Relaxed structures: AtBr2Cl

In AtBr2Cl, every Cl atom was replaced by F or I. Each began in the structure of AtBr2Cl, and the atoms and the lattice relaxed within its symmetry.

AtBr2Cl (Cmc21), relaxed in r2SCAN+D3(BJ) (our DFT code):
{"group": "Cmc2_1", "cell": {"a": 6.798, "b": 10.069, "c": 7.998}, "sites": [["At", "4a", 0, 0.1743, 0.0135], ["Br", "4a", 0, 0.0904, 0.6697], ["Br", "4a", 0, 0.4134, 0.8796], ["Cl", "4a", 0, 0.269, 0.3022]]}

AtBr2Cl (Cmc21), relaxed in r2SCAN+D4 (VASP):
{"group": "Cmc2_1", "cell": {"a": 6.814, "b": 10.11, "c": 7.977}, "sites": [["At", "4a", 0, 0.1741, 0.0144], ["Br", "4a", 0, 0.0888, 0.6701], ["Br", "4a", 0, 0.4115, 0.8782], ["Cl", "4a", 0, 0.2696, 0.3021]]}

AtBr2Cl (Cmc21), relaxed in HSE06+D3 (VASP) (doubtful: it relaxed to a cell whose proportions differ from the given one's by over 8%):
{"group": "Cmc2_1", "cell": {"a": 7.304, "b": 10.585, "c": 7.693}, "sites": [["At", "4a", 0, 0.1777, 0.0203], ["Br", "4a", 0, 0.0725, 0.6774], ["Br", "4a", 0, 0.3944, 0.8604], ["Cl", "4a", 0, 0.281, 0.3068]]}

AtBr2F (Cmc21), relaxed in rVV10 (our DFT code):
{"group": "Cmc2_1", "cell": {"a": 6.407, "b": 9.591, "c": 7.528}, "sites": [["At", "4a", 0, 0.1865, 0.0244], ["Br", "4a", 0, 0.107, 0.6596], ["Br", "4a", 0, 0.4447, 0.8904], ["F", "4a", 0, 0.2605, 0.2905]]}

AtBr2F (Cmc21), relaxed in HSE06+D3 (VASP) (doubtful: it relaxed to a cell whose proportions differ from the given one's by over 8%):
{"group": "Cmc2_1", "cell": {"a": 6.984, "b": 9.426, "c": 7.662}, "sites": [["At", "4a", 0, 0.1807, 0.0194], ["Br", "4a", 0, 0.109, 0.6639], ["Br", "4a", 0, 0.4394, 0.9102], ["F", "4a", 0, 0.2501, 0.2715]]}

AtBr2F (Cmc21), relaxed in LDA (CP2K):
{"group": "Cmc2_1", "cell": {"a": 6.289, "b": 9.163, "c": 7.435}, "sites": [["At", "4a", 0, 0.1868, 0.0211], ["Br", "4a", 0, 0.1178, 0.6533], ["Br", "4a", 0, 0.4588, 0.8955], ["F", "4a", 0, 0.2577, 0.295]]}

AtIBr2 (Cmc21), relaxed in r2SCAN+D4 (VASP):
{"group": "Cmc2_1", "cell": {"a": 7.599, "b": 9.287, "c": 9.178}, "sites": [["At", "4a", 0, 0.203, 0.9763], ["Br", "4a", 0, 0.1427, 0.6863], ["Br", "4a", 0, 0.4899, 0.395], ["I", "4a", 0, 0.2164, 0.3072]]}

AtIBr2 (Cmc21), relaxed in HSE06+D3 (VASP) (doubtful: it relaxed to a cell whose proportions differ from the given one's by over 8%):
{"group": "Cmc2_1", "cell": {"a": 7.92, "b": 9.225, "c": 10.07}, "sites": [["At", "4a", 0, 0.19, 0.9875], ["Br", "4a", 0, 0.1335, 0.7256], ["Br", "4a", 0, 0.4512, 0.3623], ["I", "4a", 0, 0.1905, 0.2895]]}

AtIBr2 (Cmc21), relaxed in LDA (CP2K):
{"group": "Cmc2_1", "cell": {"a": 7.243, "b": 9.237, "c": 8.822}, "sites": [["At", "4a", 0, 0.1938, 0.9817], ["Br", "4a", 0, 0.1408, 0.6606], ["Br", "4a", 0, 0.4903, 0.9021], ["I", "4a", 0, 0.216, 0.3206]]}
